Relaxed structures from a DFT study of P on Ga's site in GaAs (F-43m)

They can include metastable forms, forms that only their symmetry keeps from distorting, and reference structures, such as a clean host or a free molecule. Many lattices were held, and may come from another functional. Learned potentials proposed many of the starting structures, and made any amorphous part.

A supercell with the defect (32 As, 31 Ga and 1 P atoms, charge +1, net moment 1 μB), relaxed in r2SCAN:
64
Lattice="0 0 -11.3358 11.3362 0 0 0 -11.3362 0" pbc="T T T"
Ga 11.335 -11.334 -11.319
Ga 2.848 -8.513 -11.322
Ga 8.516 -2.85 -11.325
As 1.427 -9.945 -9.892
As 7.099 -9.921 -9.917
As 4.263 -7.077 -9.923
As 9.921 -7.098 -9.917
As 1.416 -4.259 -9.945
As 7.081 -4.259 -9.922
As 4.259 -1.415 -9.944
As 9.946 -1.429 -9.893
Ga 5.682 -8.492 -8.514
Ga 11.334 -8.519 -8.502
Ga 2.803 -5.687 -8.534
Ga 8.493 -5.682 -8.513
Ga 0.013 -2.895 -8.489
Ga 5.687 -2.802 -8.533
Ga 2.894 -0.012 -8.489
Ga 8.519 -0.001 -8.504
As 4.259 -9.892 -7.087
As 9.945 -9.947 -7.075
As 1.408 -7.089 -7.095
As 7.086 -7.087 -7.081
As 9.894 -4.259 -7.086
As 4.243 -4.243 -7.141
As 7.088 -1.408 -7.093
As 1.481 -1.481 -7.021
Ga 5.686 -11.303 -5.7
Ga 2.828 -8.488 -5.674
Ga 8.512 -8.518 -5.654
Ga 5.662 -5.662 -5.662
Ga 11.305 -5.687 -5.7
Ga 8.489 -2.827 -5.674
P 2.869 -2.869 -5.633
Ga 0.012 -0.012 -5.608
As 4.242 -7.076 -4.259
As 1.36 -4.242 -4.259
As 7.078 -4.243 -4.259
As 4.242 -1.361 -4.259
As 1.416 -9.893 -4.244
As 7.076 -9.916 -4.239
As 9.916 -7.083 -4.245
As 9.893 -1.415 -4.243
Ga 2.802 -11.303 -2.815
Ga 8.491 -11.324 -2.82
Ga 5.661 -8.487 -2.835
Ga 11.325 -8.493 -2.82
Ga 2.84 -5.661 -2.839
Ga 8.489 -5.667 -2.841
Ga 5.663 -2.841 -2.84
Ga 11.304 -2.801 -2.816
As 4.259 -9.916 -1.421
As 9.921 -9.922 -1.405
As 1.421 -7.086 -1.416
As 7.084 -7.083 -1.419
As 9.917 -4.263 -1.426
As 4.243 -4.242 -1.424
As 1.407 -1.407 -1.414
As 7.086 -1.422 -1.416
Ga 5.683 -11.324 -0.009
Ga 8.5 -8.5 -0.003
Ga 5.666 -5.661 -0.014
Ga 11.325 -5.682 -0.01
Ga 2.827 -2.826 -0.013

A supercell with the defect (32 As, 31 Ga and 1 P atoms, charge +1, net moment 1 μB), relaxed in HSE06:
64
Lattice="0 0 -11.3358 11.3362 0 0 0 -11.3362 0" pbc="T T T"
Ga 2.848 -8.514 -11.323
Ga 8.516 -2.849 -11.325
Ga -0.001 0.001 -11.32
As 1.427 -9.946 -9.892
As 7.097 -9.921 -9.917
As 4.261 -7.077 -9.922
As 9.921 -7.097 -9.917
As 1.415 -4.257 -9.945
As 7.08 -4.26 -9.921
As 4.258 -1.414 -9.944
As 9.946 -1.428 -9.892
Ga -0.001 -8.517 -8.502
Ga 5.681 -8.493 -8.513
Ga 2.801 -5.685 -8.534
Ga 8.494 -5.681 -8.512
Ga 0.014 -2.893 -8.488
Ga 5.686 -2.801 -8.534
Ga 2.893 -0.012 -8.488
Ga 8.517 0 -8.503
As 4.257 -9.892 -7.086
As 9.945 -9.947 -7.076
As 1.409 -7.088 -7.094
As 7.086 -7.086 -7.081
As 9.894 -4.258 -7.086
As 4.238 -4.237 -7.137
As 7.088 -1.408 -7.093
As 1.488 -1.487 -7.015
Ga 5.684 -11.305 -5.7
Ga 2.829 -8.488 -5.672
Ga 8.513 -8.517 -5.655
Ga 5.663 -5.663 -5.663
Ga 11.305 -5.686 -5.701
Ga 8.489 -2.829 -5.673
P 2.871 -2.871 -5.631
Ga 0.013 -0.013 -5.61
As 4.243 -7.076 -4.258
As 1.366 -4.237 -4.264
As 7.077 -4.244 -4.259
As 4.236 -1.366 -4.264
As 1.415 -9.893 -4.245
As 7.076 -9.918 -4.24
As 9.917 -7.081 -4.245
As 9.893 -1.415 -4.245
Ga 2.8 -11.304 -2.816
Ga 8.493 -11.326 -2.821
Ga 5.664 -8.489 -2.836
Ga 11.325 -8.493 -2.821
Ga 2.84 -5.662 -2.839
Ga 8.491 -5.667 -2.84
Ga 5.663 -2.84 -2.84
Ga 11.305 -2.8 -2.817
As 4.26 -9.916 -1.423
As 9.921 -9.921 -1.405
As 1.421 -7.085 -1.417
As 7.084 -7.083 -1.419
As 9.917 -4.262 -1.427
As 4.243 -4.242 -1.424
As 1.408 -1.408 -1.414
As 7.086 -1.421 -1.417
Ga 5.681 -11.326 -0.009
Ga 8.5 -8.5 -0.002
Ga 5.666 -5.663 -0.012
Ga 11.326 -5.681 -0.009
Ga 2.829 -2.828 -0.012

A supercell with the defect (32 As, 31 Ga and 1 P atoms, charge +1, net moment 1 μB), relaxed in PBEsol:
64
Lattice="0 0 -11.3358 11.3362 0 0 0 -11.3362 0" pbc="T T T"
Ga 11.334 -11.334 -11.322
Ga 2.854 -8.515 -11.323
Ga 8.515 -2.853 -11.322
As 1.425 -9.943 -9.896
As 7.095 -9.921 -9.917
As 4.261 -7.075 -9.919
As 9.92 -7.096 -9.919
As 1.414 -4.256 -9.946
As 7.074 -4.261 -9.918
As 4.256 -1.414 -9.946
As 9.943 -1.425 -9.895
Ga 8.517 -11.334 -8.503
Ga 5.681 -8.492 -8.512
Ga 11.335 -8.516 -8.504
Ga 2.799 -5.683 -8.531
Ga 8.493 -5.681 -8.512
Ga 0.013 -2.89 -8.489
Ga 5.683 -2.798 -8.53
Ga 2.89 -0.011 -8.49
As 4.256 -9.892 -7.088
As 9.943 -9.943 -7.077
As 1.409 -7.09 -7.093
As 7.086 -7.086 -7.08
As 9.892 -4.256 -7.088
As 4.236 -4.236 -7.132
As 7.09 -1.408 -7.093
As 1.478 -1.478 -7.024
Ga 5.683 -11.307 -5.703
Ga 2.83 -8.488 -5.672
Ga 5.664 -5.664 -5.659
Ga 11.307 -5.683 -5.703
Ga 8.488 -2.831 -5.672
Ga 8.516 -8.515 -5.648
P 2.869 -2.87 -5.633
Ga 0.012 -0.012 -5.611
As 4.247 -7.081 -4.256
As 1.37 -4.236 -4.266
As 7.081 -4.247 -4.255
As 4.235 -1.371 -4.267
As 1.414 -9.892 -4.246
As 7.075 -9.92 -4.241
As 9.919 -7.074 -4.24
As 9.892 -1.415 -4.247
Ga 2.799 -11.307 -2.819
Ga 8.493 -11.327 -2.822
Ga 5.668 -8.493 -2.835
Ga 11.326 -8.492 -2.821
Ga 2.843 -5.664 -2.839
Ga 8.493 -5.667 -2.834
Ga 5.664 -2.843 -2.838
Ga 11.308 -2.799 -2.818
As 4.261 -9.919 -1.428
As 9.92 -9.922 -1.409
As 1.422 -7.086 -1.416
As 7.085 -7.085 -1.417
As 9.919 -4.26 -1.427
As 4.246 -4.247 -1.422
As 1.408 -1.408 -1.412
As 7.085 -1.422 -1.416
Ga 5.681 -11.326 -0.009
Ga 8.501 -8.502 -0.002
Ga 5.667 -5.667 -0.01
Ga 11.326 -5.681 -0.009
Ga 2.83 -2.83 -0.014

A supercell with the defect (32 As, 31 Ga and 1 P atoms, charge +1, net moment 1 μB), relaxed in RPBE:
64
Lattice="0 0 -11.3358 11.3362 0 0 0 -11.3362 0" pbc="T T T"
Ga -0.001 -11.335 -11.319
Ga 2.852 -8.516 -11.321
Ga 8.518 -2.853 -11.32
As 1.428 -9.947 -9.892
As 7.098 -9.922 -9.917
As 4.262 -7.074 -9.92
As 9.922 -7.097 -9.917
As 1.414 -4.256 -9.947
As 7.074 -4.262 -9.92
As 4.256 -1.414 -9.947
As 9.947 -1.428 -9.891
Ga 8.519 -11.335 -8.503
Ga -0.001 -8.519 -8.503
Ga 5.683 -8.492 -8.514
Ga 2.799 -5.684 -8.532
Ga 8.492 -5.682 -8.513
Ga 0.018 -2.89 -8.485
Ga 5.685 -2.798 -8.533
Ga 2.891 -0.016 -8.485
As 4.256 -9.891 -7.088
As 9.946 -9.947 -7.074
As 1.409 -7.09 -7.093
As 7.087 -7.087 -7.079
As 9.891 -4.256 -7.088
As 4.234 -4.233 -7.134
As 7.09 -1.408 -7.094
As 1.488 -1.487 -7.014
Ga 5.684 -11.305 -5.704
Ga 2.83 -8.488 -5.672
Ga 5.66 -5.661 -5.666
Ga 11.305 -5.685 -5.703
Ga 8.488 -2.829 -5.673
Ga 8.516 -8.517 -5.649
P 2.876 -2.875 -5.627
Ga 0.017 -0.016 -5.611
As 4.244 -7.076 -4.258
As 1.368 -4.234 -4.269
As 7.075 -4.244 -4.26
As 4.233 -1.367 -4.269
As 1.414 -9.891 -4.246
As 7.075 -9.919 -4.24
As 9.917 -7.075 -4.24
As 9.891 -1.414 -4.246
Ga 2.798 -11.305 -2.817
Ga 8.491 -11.326 -2.819
Ga 5.664 -8.488 -2.838
Ga 11.324 -8.492 -2.82
Ga 2.837 -5.66 -2.842
Ga 8.487 -5.664 -2.838
Ga 5.66 -2.838 -2.843
Ga 11.306 -2.798 -2.818
As 4.262 -9.919 -1.427
As 9.921 -9.922 -1.405
As 1.423 -7.087 -1.415
As 7.084 -7.084 -1.418
As 9.919 -4.262 -1.428
As 4.243 -4.243 -1.427
As 1.408 -1.408 -1.412
As 7.087 -1.427 -1.415
Ga 5.683 -11.326 -0.011
Ga 8.501 -8.5 -0.002
Ga 5.664 -5.664 -0.015
Ga 11.325 -5.682 -0.01
Ga 2.83 -2.829 -0.014
